Crystal record: FrNa2I2Br (Cm)

FrNa2I2Br was built from FrRb2Br3 (P-3m1; itself a constructed crystal) by replacing 66.7% of the Br by I in an ordered pattern, then replacing Rb by Na.

Our DFT code relaxed the cell in r2SCAN, with our DFT code's soft PAW datasets, plane waves to 500 eV, Gaussian smearing of 0.02 eV. That geometry also served for the hybrid HSE06 (our DFT code) and r2SCAN+SOC (our DFT code). A copy was also relaxed with PBEsol (our DFT code).

Computing times, on virtual CPUs of a shared AMD EPYC server
Method | k-points | One run
r2SCAN (our DFT code) | 5×3×5 | 1.8 min on 2 CPUs
PBEsol (our DFT code) | 5×3×5 | 2.8 min on 1 CPU
r2SCAN+SOC (our DFT code) | 5×3×5 | 3.8 min on 4 CPUs
mTASK (VASP) | 5×3×5 | not given
r2SCAN0 (VASP) | 3×2×3 | not given
HSE06 (our DFT code) | 3×2×3 | 2.1 min on 2 CPUs
One run is the wall time to compute the 12-atom cell from scratch, at fixed geometry with those k-points, plus any analysis of its bands, orbitals and charges, which differs between methods.

The formation energy's elemental references include the Br2 molecule and the I2 molecule.

The crystal is monoclinic (Cm). Its primitive cell in extended XYZ format, in Å:
12
Lattice="-4.6955 0 0 0 8.1546 -0.0033 2.3477 -4.0723 -12.1649" pbc="T T T"
I -2.348 4.108 -6.11
I -2.348 6.826 -2.542
I 0 2.678 -2.726
I -2.348 1.334 -9.513
Br 0 -0.039 -6.118
Br 0 -2.678 -9.48
Na -2.348 -1.384 -7.838
Na 0 2.758 -7.82
Na 0 5.575 -4.37
Na -2.348 1.225 -4.499
Fr -2.348 -3.943 -11.984
Fr -2.348 3.955 -0.007

Property | Method and value
Band gap (eV) | r2SCAN gives 3.73, HSE06 gives 4.12, PBEsol gives 3.16, r2SCAN+SOC gives 3.43
Formation energy (eV/atom) | r2SCAN gives −1.714, PBEsol gives −1.522
Volume per atom (Å³) | r2SCAN gives 38.82, PBEsol gives 37.48
Bulk modulus (GPa) | PBEsol gives 14
Harmonic-mean electron mass (m_e) | r2SCAN gives 0.349, PBEsol gives 0.296
Long-wavelength refractive index | r2SCAN gives 1.73, PBEsol gives 1.81

In r2SCAN the gap is direct; the valence edge is mainly I p. mTASK in the program VASP disagrees on the band gap, giving 6.91 eV.

At 0 K, r2SCAN finds a vibration that is very soft or unstable.